Relaxed point defects in GeZnI4 (Cmcm)

Each is one defect in a periodic cell, named by the atoms that it adds and removes. Nearby atoms may have rearranged, and its site needn't be the most stable one. Unless it was free, the lattice is the bulk crystal's, which may come from another functional.

I in place of one Ge atom (Ge7I33Zn8, charge -1), loosely relaxed in r2SCAN:
48
Lattice="-8.3446 0 8.7582 -8.3446 0 -8.7582 -8.3446 -12.0937 0" pbc="T T T"
I -14.592 -5.977 -6.515
I -10.617 -0.189 -5.903
I -12.587 -8.995 -4.675
I -16.67 -9.112 -4.354
Ge -12.556 -6.047 -4.376
I -8.263 -3.036 -4.432
Ge -7.971 -0.054 -4.365
I -12.591 -3.1 -4.071
Zn -12.662 -10.084 -2.392
Zn -20.918 -10.257 -2.234
I -14.602 -6.119 -2.24
I -18.73 -6.044 -2.197
I -10.355 -6.014 -2.195
Zn -16.627 -4.201 -2.153
Zn -8.278 -4.244 -2.181
I -18.786 -12.063 -2.13
I -14.471 -12.074 -2.131
I -16.662 -9.099 -0.06
I -12.503 -8.931 -0.119
I -8.202 -8.885 -0.101
Ge -16.895 -12.091 0.004
I -20.801 -9.094 0.037
Ge -12.465 -5.975 -0.05
I -12.447 -2.996 -0.037
I -8.316 -2.996 0.049
I -2.035 0 0.008
Ge -20.809 -6.113 0.051
I -16.536 -3.205 0.101
I -4.153 -3.157 0.122
I -10.432 -0.039 2.139
I -6.114 -0.024 2.128
Zn -16.64 -7.851 2.168
Zn -8.298 -7.886 2.154
I -18.693 -6.071 2.197
I -14.556 -6.098 2.181
I -10.379 -6.037 2.194
Zn -12.576 -1.836 2.234
I -14.577 -0.079 2.175
Zn -4.317 -2.018 2.402
I -12.471 -9.029 4.291
Ge -16.316 -12.036 4.364
I -16.61 -9.056 4.418
Ge -12.448 -6.046 4.379
I -8.32 -2.983 4.35
I -12.483 -3.062 4.469
I -18.964 -11.909 5.912
I -14.58 -12.011 6.573
I -14.557 -6.006 6.579

I in place of one Ge atom (Ge7I33Zn8, charge -3), loosely relaxed in r2SCAN:
48
Lattice="-8.3446 0 8.7582 -8.3446 0 -8.7582 -8.3446 -12.0937 0" pbc="T T T"
Ge -12.545 -6.122 -8.704
I -16.625 -12.081 -7.973
I -13.769 -11.929 -5.767
Ge -16.68 -12.072 -5.396
I -16.694 -9.094 -4.701
I -8.333 -3.109 -4.749
I -12.381 -8.897 -4.269
Ge -12.527 -5.987 -4.311
I -12.622 -3.086 -4.123
Zn -8.314 -4.079 -2.433
I -18.758 -6.254 -2.324
I -14.634 -6.244 -2.313
I -10.455 -5.852 -2.273
I -6.247 -5.893 -2.276
Zn -16.699 -4.424 -2.339
I -18.808 -11.995 -2.112
I -14.557 -11.994 -2.059
Zn -20.891 -10.357 -2.143
Zn -12.472 -10.35 -2.133
I -8.366 -8.566 -0.463
Ge -16.696 -12.051 -0.116
I -16.699 -9.067 -0.116
I -16.718 -3.516 -0.059
I -8.353 -2.976 -0.144
Ge -12.519 -6.116 0.046
I -20.981 -9.058 0.118
I -12.433 -9.041 0.124
I -4.12 -3.068 0.109
I -12.616 -3.047 0.113
Zn -8.357 -7.797 1.88
Zn -16.691 -7.913 2.147
I -14.616 -6.159 2.149
I -10.428 -5.951 2.1
I -6.269 -5.963 2.101
I -18.776 -6.16 2.154
I -10.286 -0.129 2.163
I -6.41 -0.113 2.163
Zn -12.403 -1.896 2.375
Zn -4.309 -1.883 2.362
I -11.245 -11.914 2.881
I -8.339 -3.079 4.259
I -16.693 -9.107 4.395
Ge -12.495 -6.003 4.438
I -12.649 -8.924 4.463
Ge -8.354 -0.002 4.451
I -12.394 -3.1 4.649
I -14.505 -12.092 6.408
I -10.526 -0.002 6.451

I in place of one Ge atom (Ge7I33Zn8, charge -2, atomic moments summing to 0.7 μB), loosely relaxed in r2SCAN:
48
Lattice="-8.3446 0 8.7582 -8.3446 0 -8.7582 -8.3446 -12.0937 0" pbc="T T T"
Ge -12.533 -6.104 -8.713
I -8.257 -0.014 -7.723
Ge -16.74 -12.063 -5.071
I -16.699 -9.1 -4.658
I -8.338 -3.051 -4.741
I -12.403 -8.958 -4.331
Ge -12.527 -6.012 -4.327
I -12.597 -3.071 -4.146
Zn -8.321 -4.103 -2.432
I -18.772 -6.235 -2.324
I -14.622 -6.226 -2.308
I -10.436 -5.886 -2.287
I -6.265 -5.917 -2.288
Zn -16.698 -4.417 -2.343
I -22.889 -12.067 -2.207
I -10.475 -12.065 -2.169
I -18.824 -12.005 -2.154
Zn -20.91 -10.325 -2.173
I -14.545 -12.006 -2.136
Zn -12.455 -10.322 -2.142
I -8.362 -8.639 -0.42
Ge -16.683 -12.057 -0.155
I -8.353 -2.972 -0.154
I -16.695 -9.072 -0.13
I -16.719 -3.479 -0.069
Ge -12.526 -6.094 0.039
I -20.916 -9.044 0.084
I -12.483 -9.028 0.106
I -4.147 -3.065 0.073
I -12.581 -3.044 0.09
Zn -8.366 -7.793 1.898
Zn -16.689 -7.928 2.139
I -18.768 -6.15 2.149
I -14.623 -6.145 2.142
I -10.427 -5.961 2.114
I -6.274 -5.983 2.115
I -10.282 -0.106 2.193
I -6.404 -0.096 2.194
Zn -4.396 -1.919 2.337
Zn -12.297 -1.916 2.355
I -22.197 -11.929 2.705
I -11.163 -11.945 2.658
I -8.339 -3.055 4.266
I -16.696 -9.096 4.405
I -12.628 -8.959 4.4
Ge -12.506 -6.022 4.421
Ge -16.691 -12.087 4.537
I -12.431 -3.076 4.626

Zn in place of one I atom (Ge8I31Zn9, charge +1), relaxed in r2SCAN:
48
Lattice="-8.3446 0 8.7582 -8.3446 0 -8.7582 -8.3446 -12.0937 0" pbc="T T T"
Zn -15.183 -9.616 -7.78
I -14.546 -5.983 -6.567
I -12.6 -9.035 -4.545
Ge -12.518 -5.978 -4.465
I -8.35 -2.929 -4.443
Ge -16.724 -11.938 -4.29
I -12.511 -3.019 -4.32
I -16.8 -9.056 -4.143
I -10.529 -12.077 -2.252
Zn -20.937 -10.373 -2.287
Zn -12.67 -10.184 -2.286
Zn -16.706 -4.174 -2.309
I -14.618 -12.073 -2.224
I -14.657 -5.955 -2.193
I -10.35 -6.038 -2.181
I -6.26 -5.96 -2.201
Zn -8.411 -4.137 -2.217
I -10.518 -0.014 -2.19
I -12.546 -3.042 -0.084
I -4.208 -3.014 -0.082
Ge -0.284 -0.118 -0.079
I -21.04 -9.133 0.017
I -16.795 -9.091 -0.035
I -12.445 -9.043 -0.028
Ge -12.454 -6.057 -0.049
I -16.769 -2.861 -0.006
Ge -8.408 -0.022 0.027
Ge -4.214 -5.834 0.108
I -8.372 -2.993 0.076
I -10.532 -12.091 2.109
I -14.589 -12.045 2.146
Zn -8.495 -8.318 2.076
I -10.296 -6.311 2.076
I -18.849 -12.042 2.153
Zn -16.641 -7.872 2.201
I -14.633 -6.053 2.168
I -18.724 -5.99 2.191
Zn -12.309 -1.911 2.162
Zn -4.272 -1.826 2.199
I -14.654 -0.051 2.17
I -8.355 -2.955 4.216
I -12.566 -9.028 4.325
Ge -16.677 -12.04 4.356
Ge -12.545 -6.026 4.417
I -12.528 -3.023 4.424
I -16.731 -9.052 4.469
I -6.289 -0.032 6.501
I -10.392 -5.954 6.555

Zn in place of one I atom (Ge8I31Zn9, charge +3), loosely relaxed in r2SCAN:
48
Lattice="-8.3446 0 8.7582 -8.3446 0 -8.7582 -8.3446 -12.0937 0" pbc="T T T"
I -10.371 -0.028 -6.521
I -16.799 -9.09 -4.759
I -8.26 -2.917 -4.457
Ge -16.564 -11.983 -4.397
I -12.455 -2.966 -4.164
I -12.518 -8.936 -4.122
Ge -12.436 -5.944 -4.103
Zn -20.688 -10.531 -2.308
I -10.412 -5.945 -2.196
Zn -16.45 -4.031 -2.191
Zn -8.838 -3.769 -2.18
I -14.503 -0.063 -2.196
I -10.325 -0.056 -2.189
I -14.491 -11.989 -2.087
I -14.602 -5.993 -2.109
I -18.624 -5.878 -2.057
I -6.271 -5.792 -2.119
Zn -12.3 -10.334 -1.989
I -8.533 -9.038 -0.19
I -20.847 -9.058 -0.134
I -16.618 -9.047 -0.052
Ge -20.403 -5.686 0.036
I -12.427 -3.026 0.045
I -4.014 -2.935 -0.011
Ge -16.519 -0.054 -0.049
Ge -16.543 -12.039 0.07
I -8.271 -2.96 0.129
I -16.554 -2.933 0.11
Ge -12.604 -5.845 0.229
I -12.383 -9.106 0.363
I -22.802 -12.018 2.213
Zn -16.725 -7.934 2.217
I -18.594 -5.959 2.249
I -6.168 -0.039 2.227
I -18.773 -12.011 2.26
I -10.458 -6.093 2.256
I -14.602 -5.929 2.283
Zn -4.12 -1.827 2.329
Zn -12.453 -1.722 2.272
Zn -10.618 -8.912 2.581
I -12.678 -9.107 4.299
Ge -12.476 -5.786 4.299
I -8.293 -2.996 4.259
Ge -8.353 -0.026 4.354
I -16.689 -9.048 4.488
I -12.465 -3.003 4.516
I -10.382 -0.091 6.619
Zn -14.724 -8.082 7.79

Zn in place of one I atom (Ge8I31Zn9, charge -1), loosely relaxed in r2SCAN:
48
Lattice="-8.3446 0 8.7582 -8.3446 0 -8.7582 -8.3446 -12.0937 0" pbc="T T T"
I -10.439 -0.019 -6.572
I -14.539 -5.977 -6.508
I -12.507 -9.038 -4.472
Ge -16.697 -11.895 -4.386
I -16.694 -9.081 -4.375
Ge -12.515 -6.033 -4.384
I -8.35 -2.987 -4.391
I -12.498 -3.016 -4.288
I -14.595 -6.129 -2.255
I -10.478 -12.077 -2.247
I -18.829 -11.996 -2.155
I -14.556 -11.993 -2.154
Zn -20.885 -10.217 -2.204
Zn -12.487 -10.21 -2.206
Zn -16.685 -4.352 -2.179
I -10.35 -6.013 -2.08
I -6.348 -6.006 -2.086
Zn -8.348 -4.154 -2.148
I -16.701 -9.074 -0.057
I -12.538 -3.033 -0.056
I -4.143 -3.031 -0.055
Ge -16.687 -12.07 0.024
I -21.189 -9.03 0.043
I -12.211 -9.033 0.047
Ge -12.484 -5.99 0.041
Ge -4.208 -5.986 0.044
I -16.686 -3.442 0.132
I -8.342 -2.955 0.115
Zn -8.323 -9.652 0.293
Zn -8.361 -7.859 1.824
Zn -16.694 -7.894 2.207
I -18.741 -6.105 2.223
I -14.635 -6.12 2.225
I -10.494 -5.97 2.245
Zn -12.607 -1.847 2.21
Zn -4.093 -1.837 2.211
I -14.594 -0.022 2.189
I -10.48 -0.027 2.192
I -6.206 -0.018 2.18
I -12.525 -9.035 4.294
Ge -12.52 -6.033 4.379
I -8.35 -3.048 4.364
Ge -8.351 -0.036 4.359
I -16.695 -9.126 4.459
I -12.549 -3.018 4.471
I -14.556 -12.091 6.502
I -10.447 -6.123 6.501
Ge -8.33 0 8.571

Zn in place of one I atom (Ge8I31Zn9, charge -3), relaxed in r2SCAN:
48
Lattice="-8.3446 0 8.7582 -8.3446 0 -8.7582 -8.3446 -12.0937 0" pbc="T T T"
Zn -14.099 -6.162 -6.588
I -12.641 -9.077 -4.573
Ge -12.754 -5.949 -4.501
I -16.782 -9.244 -4.36
I -12.516 -3.039 -4.352
Ge -16.749 -11.968 -4.346
I -8.341 -3.12 -4.311
Zn -16.652 -4.313 -2.363
I -10.541 -12.085 -2.269
Zn -12.574 -10.201 -2.306
I -14.623 -6.03 -2.289
I -14.597 -12.092 -2.183
I -10.532 -0.014 -2.162
Zn -20.913 -10.236 -2.142
I -6.218 -6.03 -2.106
Zn -8.267 -4.307 -2.072
I -10.222 -6.117 -1.916
Ge -8.429 -12.007 -0.069
I -16.737 -3.117 -0.129
I -12.508 -3.049 -0.089
Ge -16.718 -12.078 0.003
I -8.434 -9.266 0.001
I -16.749 -9.111 -0.038
I -12.561 -9.07 -0.026
Ge -12.351 -6.028 -0.012
I -4.222 -3.043 -0.015
I -20.974 -9.086 0.111
Ge -4.336 -5.999 0.131
I -8.289 -2.991 0.157
I -14.646 -6.118 2.14
I -14.624 -12.015 2.183
Zn -16.714 -7.802 2.196
Zn -7.666 -7.571 2.16
I -18.669 -6.082 2.215
I -10.493 -6.07 2.152
Zn -12.552 -1.861 2.171
Zn -4.245 -1.801 2.195
I -14.648 -0.151 2.165
I -10.478 -0.014 2.169
I -2.17 -0.026 2.172
I -8.257 -2.982 4.18
Ge -16.715 -12.072 4.346
I -12.559 -9.076 4.346
Ge -12.419 -6.022 4.345
I -16.729 -9.099 4.438
I -12.478 -3.046 4.433
I -10.275 -6.104 6.213
I -6.263 -0.002 6.511

Zn in place of one I atom (Ge8I31Zn9, charge +2, atomic moments summing to 0.6 μB), relaxed in r2SCAN:
48
Lattice="-8.3446 0 8.7582 -8.3446 0 -8.7582 -8.3446 -12.0937 0" pbc="T T T"
Zn -14.538 -9.472 -6.581
I -6.521 -0.007 -6.644
I -12.601 -9.074 -4.688
Ge -12.464 -5.775 -4.5
I -8.393 -2.93 -4.541
Ge -16.913 -12.078 -4.374
I -12.519 -2.971 -4.333
I -16.772 -9.039 -4.046
Zn -12.778 -10.365 -2.416
I -10.38 -6.002 -2.286
I -6.294 -5.948 -2.266
Zn -16.751 -4.17 -2.257
Zn -8.38 -4.131 -2.284
I -6.34 -0.106 -2.337
Zn -21.073 -10.366 -2.164
I -14.645 -5.917 -2.204
I -18.96 -12.086 -2.116
I -18.761 -5.99 -2.139
I -12.486 -9.076 -0.247
Ge -12.506 -6.085 -0.171
Ge -0.321 -0.16 -0.153
Ge -16.731 -12.079 -0.05
I -12.562 -3.088 -0.095
I -4.209 -2.978 -0.138
I -16.82 -9.09 -0.046
Ge -4.162 -5.791 -0.021
I -8.392 -2.975 -0.002
I -16.779 -2.878 0.028
I -21.122 -9.011 0.071
I -10.621 -12.055 2.093
I -14.62 -12.043 2.124
I -10.311 -6.368 2.078
I -14.61 -6.114 2.142
I -18.752 -5.977 2.136
Zn -11.694 -2.328 2.136
Zn -4.301 -1.791 2.143
I -10.495 -0.014 2.106
Zn -16.617 -7.91 2.199
I -6.269 -5.712 2.194
Zn -8.06 -7.737 2.491
Ge -16.719 -12.042 4.331
I -8.389 -2.973 4.258
I -12.611 -9.102 4.39
Ge -12.559 -6.135 4.352
I -12.546 -3.128 4.351
I -16.823 -9.073 4.459
I -10.626 -0.058 6.352
I -6.36 -0.081 6.547

Zn in place of one I atom (Ge8I31Zn9, charge -2, atomic moments summing to 0.5 μB), relaxed in r2SCAN:
48
Lattice="-8.3446 0 8.7582 -8.3446 0 -8.7582 -8.3446 -12.0937 0" pbc="T T T"
Ge -12.585 -5.978 -8.493
Zn -14.243 -6.315 -6.596
Ge -12.628 -5.969 -4.663
I -12.626 -9.083 -4.594
I -16.797 -9.243 -4.357
I -12.517 -3.042 -4.368
Ge -16.737 -12.017 -4.338
I -8.336 -3.092 -4.284
I -14.594 -6.026 -2.351
Zn -16.645 -4.306 -2.386
I -10.541 -12.068 -2.273
Zn -12.578 -10.199 -2.324
I -14.598 -12.078 -2.198
I -18.873 -12.078 -2.142
Zn -20.917 -10.203 -2.125
I -6.214 -6.027 -2.052
Zn -8.27 -4.31 -2.045
I -10.243 -6.095 -1.933
Ge -8.42 -12.038 -0.067
I -16.757 -9.095 -0.051
I -12.574 -9.045 -0.056
I -16.717 -3.089 -0.146
I -12.518 -3.033 -0.083
Ge -16.722 -12.09 0.011
I -8.457 -9.272 0.005
Ge -12.391 -6.028 -0.022
I -4.195 -3.049 -0.023
I -20.957 -9.075 0.14
I -8.314 -2.988 0.172
I -14.586 -12.019 2.177
Zn -16.675 -7.842 2.19
Zn -7.79 -7.731 2.188
I -14.641 -6.098 2.165
I -10.512 -6.096 2.159
I -18.613 -6.002 2.2
Zn -12.556 -1.865 2.175
Zn -4.199 -1.791 2.179
I -14.644 -0.12 2.156
I -10.495 -0.002 2.163
I -2.168 -0.021 2.167
I -8.288 -2.98 4.157
Ge -16.71 -12.087 4.344
Ge -12.42 -6.018 4.348
I -16.753 -9.085 4.439
I -12.577 -9.052 4.361
I -12.5 -3.026 4.438
I -10.268 -6.09 6.242
I -14.6 -12.076 6.549

Ge in place of one I atom (Ge9I31Zn8, charge +1), loosely relaxed in r2SCAN:
48
Lattice="-8.3446 0 8.7582 -8.3446 0 -8.7582 -8.3446 -12.0937 0" pbc="T T T"
Ge -12.478 -6.025 -8.598
I -10.427 -0.192 -6.551
I -14.474 -6.061 -6.495
I -16.744 -9.1 -4.856
Ge -16.802 -12.033 -4.467
I -12.548 -9.091 -4.44
Ge -12.616 -6.045 -4.437
I -8.392 -3.027 -4.272
I -12.54 -3.075 -4.223
Zn -16.672 -4.261 -2.352
Zn -12.459 -10.416 -2.283
I -22.901 -12.085 -2.209
I -18.775 -12.045 -2.179
I -18.692 -6.045 -2.212
I -14.634 -6.019 -2.232
I -14.562 -12.048 -2.128
Zn -20.652 -10.152 -2.145
I -6.346 -6.139 -1.968
Zn -8.036 -4.105 -2.009
I -10.277 -6.024 -1.794
Ge -9.428 -8.57 -0.838
I -16.503 -9.049 -0.076
Ge -16.504 -0.271 -0.118
I -12.064 -9.145 -0.004
I -12.505 -3.055 0.005
I -4.138 -3.07 -0.017
I -16.642 -2.991 -0.031
Ge -16.56 -12.05 0.064
I -20.97 -9.082 0.131
I -8.288 -2.93 0.223
Ge -12.605 -5.814 0.294
Zn -9.037 -8.098 1.565
I -14.566 -0.126 2.126
I -18.807 -12.087 2.206
I -14.474 -12.041 2.185
Zn -16.74 -7.865 2.16
I -18.679 -5.989 2.203
I -14.687 -5.966 2.318
Zn -4.235 -1.917 2.264
Zn -12.457 -1.848 2.311
I -10.577 -5.835 2.36
I -8.339 -2.96 4.228
Ge -16.706 -12.078 4.361
I -16.714 -9.077 4.392
I -12.542 -9.01 4.351
Ge -12.54 -6.001 4.52
I -12.566 -3.004 4.576
I -10.427 -0.125 6.484

Ge in place of one I atom (Ge9I31Zn8, charge +3), loosely relaxed in r2SCAN:
48
Lattice="-8.3446 0 8.7582 -8.3446 0 -8.7582 -8.3446 -12.0937 0" pbc="T T T"
I -10.357 -0.068 -6.611
I -12.433 -8.951 -4.476
I -8.311 -3.013 -4.371
Ge -12.342 -5.963 -4.283
I -12.504 -2.999 -4.291
Ge -16.578 -12.059 -4.249
I -16.543 -9.079 -4.175
Zn -20.803 -10.461 -2.533
Zn -12.468 -10.23 -2.258
I -14.512 -12.088 -2.177
I -10.408 -12.03 -2.198
I -10.464 -6.053 -2.247
I -10.439 -0.039 -2.187
I -6.488 -6.14 -2.109
I -14.655 -6.037 -2.122
Zn -8.566 -4.068 -2.104
Zn -16.323 -3.968 -2.127
I -18.787 -5.881 -2.021
I -20.975 -9.062 -0.243
I -12.5 -3.055 -0.074
I -4.066 -2.95 -0.084
I -16.776 -9.137 -0.045
I -12.583 -9.016 0.001
Ge -12.68 -5.998 0.018
Ge -20.47 -5.647 0.104
Ge -16.624 -0.123 0.084
Ge -8.302 -0.052 0.096
I -8.287 -3.1 0.211
I -16.625 -2.942 0.183
I -8.566 -8.933 0.345
Ge -6.245 -7.283 0.384
I -6.202 -0.007 2.149
I -22.866 -12.07 2.202
Zn -16.362 -8.074 2.19
I -18.7 -5.984 2.191
I -14.655 -5.984 2.196
Zn -12.512 -1.807 2.156
Zn -4.179 -1.79 2.237
I -10.469 0.001 2.172
I -10.431 -5.959 2.361
Zn -9.889 -8.529 2.791
I -12.349 -9.113 3.993
Ge -12.477 -5.834 4.321
I -8.354 -2.995 4.346
Ge -16.713 -12.067 4.403
I -12.534 -3.048 4.447
I -16.586 -9.069 4.491
I -6.203 -0.002 6.466

Ge in place of one I atom (Ge9I31Zn8, charge -1), loosely relaxed in r2SCAN:
48
Lattice="-8.3446 0 8.7582 -8.3446 0 -8.7582 -8.3446 -12.0937 0" pbc="T T T"
Ge -12.573 -6.402 -8.352
Zn -16.112 -7.99 -6.382
Ge -14.082 -6.672 -6.233
I -12.668 -8.898 -4.837
I -8.385 -3.06 -4.359
Ge -8.461 -0.039 -4.368
Ge -12.664 -5.781 -4.321
I -16.842 -9.206 -4.209
I -12.618 -2.918 -4.249
Zn -12.741 -10.132 -2.49
I -10.579 -11.883 -2.374
Zn -16.707 -4.2 -2.384
I -14.598 -12.072 -2.284
Zn -20.879 -10.277 -2.285
I -14.611 -5.939 -2.227
I -10.506 -0.024 -2.21
I -6.234 -6.036 -2.119
Zn -8.212 -4.26 -2.083
I -10.192 -6.055 -1.878
I -12.59 -8.98 -0.222
I -16.743 -9.05 -0.073
I -16.757 -2.967 -0.127
I -12.506 -2.999 -0.078
Ge -8.388 -12.063 -0.036
Ge -16.701 -12.04 0.009
I -20.939 -9.294 0.055
I -8.426 -9.155 0.141
Ge -12.294 -5.969 0.054
I -8.326 -2.912 0.112
I -4.296 -3.29 0.166
I -18.831 -12.079 2.141
I -14.588 -11.988 2.122
I -14.689 -0.112 2.125
Zn -16.645 -7.789 2.17
I -10.377 -6.096 2.237
I -18.613 -5.994 2.166
I -14.606 -6.045 2.184
Zn -12.538 -1.857 2.185
Zn -4.262 -1.809 2.197
I -2.192 -0.049 2.152
I -8.335 -2.954 4.143
Ge -16.753 -12.017 4.324
I -12.58 -9.016 4.289
I -16.769 -9.05 4.417
Ge -12.402 -5.98 4.397
I -12.518 -2.99 4.452
I -10.316 -5.997 6.385
I -14.662 -12.041 6.522

Ge in place of one I atom (Ge9I31Zn8, charge -3), loosely relaxed in r2SCAN:
48
Lattice="-8.3446 0 8.7582 -8.3446 0 -8.7582 -8.3446 -12.0937 0" pbc="T T T"
Ge -12.964 -6.031 -8.257
Zn -15.365 -7.999 -6.511
Ge -12.961 -6.005 -4.87
I -12.521 -9.237 -4.548
Ge -16.695 -12.039 -4.352
I -16.672 -9.198 -4.406
I -12.484 -3.057 -4.334
I -8.337 -3.044 -4.341
Zn -12.553 -10.263 -2.268
I -14.696 -6.038 -2.261
Zn -16.708 -4.327 -2.349
I -10.456 -12.087 -2.19
Zn -20.902 -10.248 -2.158
I -6.35 -6.052 -2.156
I -10.479 -0.012 -2.201
I -6.222 -0.042 -2.157
Zn -8.354 -4.334 -2.112
I -10.397 -6.024 -2.028
I -16.708 -3.015 -0.138
I -12.529 -3.022 -0.076
Ge -8.352 -12.01 -0.027
I -16.71 -9.112 -0.043
I -12.498 -9.071 -0.023
Ge -12.451 -6.012 0.014
I -4.145 -3.088 -0.01
Ge -8.365 -0.025 -0.018
I -20.875 -9.238 0.132
I -8.312 -9.193 0.113
I -8.337 -2.945 0.084
I -14.574 -12.063 2.171
Zn -16.797 -7.816 2.192
I -14.681 -6.083 2.169
I -10.567 -6.065 2.17
I -18.626 -5.976 2.177
Ge -6.369 -5.723 2.196
Zn -12.529 -1.872 2.191
Zn -4.203 -1.849 2.198
I -14.607 -0.131 2.189
I -10.462 -0.053 2.172
I -2.131 -0.037 2.189
I -8.315 -2.961 4.201
I -12.499 -9.07 4.345
Ge -12.466 -6 4.34
I -16.708 -9.106 4.43
Ge -8.361 -0.035 4.364
I -12.507 -3.009 4.466
I -10.408 -6.016 6.369
I -6.233 -0.025 6.517

Ge in place of one I atom (Ge9I31Zn8, charge +2, atomic moments summing to 0.6 μB), relaxed in r2SCAN:
48
Lattice="-8.3446 0 8.7582 -8.3446 0 -8.7582 -8.3446 -12.0937 0" pbc="T T T"
I -10.442 -0.154 -6.547
I -10.36 -6.013 -6.387
I -12.437 -8.989 -4.455
I -8.284 -3.021 -4.402
Ge -16.523 -12.047 -4.235
Ge -12.352 -6.006 -4.183
I -12.497 -3.007 -4.176
I -16.548 -9.127 -4.12
Zn -20.812 -10.41 -2.513
Zn -16.592 -4.088 -2.274
I -10.451 -12.045 -2.165
Zn -12.487 -10.237 -2.225
I -10.407 -6.083 -2.203
I -6.348 -5.999 -2.162
I -10.466 -0.027 -2.162
I -6.186 -0.009 -2.171
I -14.651 -6.021 -2.113
Zn -8.5 -4.093 -2.144
I -20.906 -9.015 -0.223
I -12.568 -3.049 -0.054
I -16.803 -9.111 -0.015
I -12.67 -9.026 0.017
Ge -12.722 -6.01 0.026
I -16.78 -3.019 0.029
I -4.292 -3 0.021
Ge -20.261 -5.642 0.116
Ge -8.402 -0.018 0.111
Ge -0.126 -0.047 0.096
I -8.389 -3.052 0.157
Ge -5.898 -6.937 0.362
I -8.649 -9.161 0.463
I -14.689 -5.953 2.133
Zn -12.537 -1.781 2.149
I -18.824 -12.057 2.171
I -14.578 -12.089 2.203
Zn -16.381 -8.019 2.217
I -10.364 -6.027 2.25
I -14.552 0 2.235
Zn -4.227 -1.843 2.335
Zn -9.878 -8.662 2.755
I -12.34 -9.123 3.983
I -8.241 -2.94 4.223
Ge -12.288 -5.771 4.286
Ge -16.647 -12.068 4.4
I -16.552 -9.044 4.512
I -12.416 -2.985 4.451
I -10.226 -6 6.293
I -14.578 -12.023 6.492

Ge in place of one I atom (Ge9I31Zn8, charge -2, atomic moments summing to 0.5 μB), relaxed in r2SCAN:
48
Lattice="-8.3446 0 8.7582 -8.3446 0 -8.7582 -8.3446 -12.0937 0" pbc="T T T"
Ge -14.362 -6.094 -6.565
I -10.473 -0.07 -6.569
Zn -15.687 -8.06 -6.522
Ge -12.798 -5.991 -4.612
I -12.597 -9.127 -4.535
I -16.754 -9.2 -4.382
Ge -16.712 -12.086 -4.341
I -12.528 -3.028 -4.327
I -8.356 -3.049 -4.291
Zn -16.707 -4.296 -2.405
Zn -12.573 -10.229 -2.268
I -14.672 -6.03 -2.315
I -18.831 -12.07 -2.184
I -10.485 -12.058 -2.223
Zn -20.92 -10.232 -2.18
I -6.238 -0.016 -2.172
I -6.326 -6.037 -2.079
Zn -8.357 -4.295 -2.04
I -10.323 -6.066 -1.948
I -16.718 -3.049 -0.152
I -16.718 -9.095 -0.06
I -12.517 -3.028 -0.07
Ge -16.699 -12.082 0.005
I -12.525 -9.058 -0.013
Ge -12.423 -6.015 0.036
I -4.196 -3.047 -0.022
I -8.382 -9.202 0.077
I -20.926 -9.134 0.091
Ge -4.449 -6.017 0.236
I -8.327 -2.968 0.164
I -14.571 -12.024 2.178
Zn -16.765 -7.829 2.187
I -14.678 -6.079 2.174
I -10.537 -6.072 2.18
I -18.638 -6 2.183
Zn -12.517 -1.865 2.191
Zn -4.225 -1.822 2.198
I -14.624 -0.124 2.182
I -10.486 0 2.175
I -8.302 -2.984 4.144
Ge -16.704 -12.088 4.344
I -12.541 -9.066 4.322
Ge -12.44 -6.01 4.321
I -16.737 -9.096 4.435
I -12.504 -3.016 4.459
I -10.344 -6.047 6.301
I -6.251 -0.005 6.53
Ge -16.716 -12.086 8.716

Ge in place of one Zn atom (Ge9I32Zn7, charge +2), relaxed in r2SCAN:
48
Lattice="-8.3446 0 8.7582 -8.3446 0 -8.7582 -8.3446 -12.0937 0" pbc="T T T"
I -10.452 -0.081 -6.569
I -8.346 -3.034 -4.534
I -12.517 -9.036 -4.447
I -16.694 -8.935 -4.421
Ge -8.346 -0.256 -4.412
Ge -12.302 -6.06 -4.291
I -12.513 -3.067 -4.303
I -18.795 -12.066 -2.203
I -10.457 -12.065 -2.18
I -14.589 -12.045 -2.209
Zn -20.854 -10.254 -2.198
Zn -12.51 -10.251 -2.195
I -18.726 -6.041 -2.156
I -14.671 -6.04 -2.152
I -10.379 -6.035 -2.227
I -6.321 -6.039 -2.226
Zn -16.7 -4.134 -2.194
Zn -8.346 -4.136 -2.219
I -16.685 -9.101 -0.069
Ge -20.65 -6.062 -0.091
Ge -12.734 -6.056 -0.09
I -12.514 -3.07 -0.064
I -4.173 -3.073 -0.067
Ge -16.689 -12.068 -0.001
I -20.862 -9.035 0.049
I -8.346 -2.992 0.019
Ge -16.692 -0.252 0.022
I -12.523 -9.028 0.051
I -8.351 -8.95 0.07
I -16.692 -3.028 0.121
Zn -16.684 -7.977 2.202
Ge -8.347 -7.63 2.199
I -18.721 -6.081 2.186
I -14.65 -6.081 2.191
I -10.316 -5.986 2.188
I -6.381 -5.988 2.194
Zn -12.464 -1.876 2.195
Zn -4.216 -1.88 2.191
I -14.582 -0.086 2.18
I -10.463 -0.023 2.19
I -6.219 -0.024 2.185
I -12.516 -9.038 4.307
I -8.344 -2.995 4.324
Ge -16.688 -12.064 4.381
I -16.689 -9.092 4.481
Ge -12.733 -6.059 4.468
I -12.517 -3.066 4.457
I -14.584 -12.056 6.574
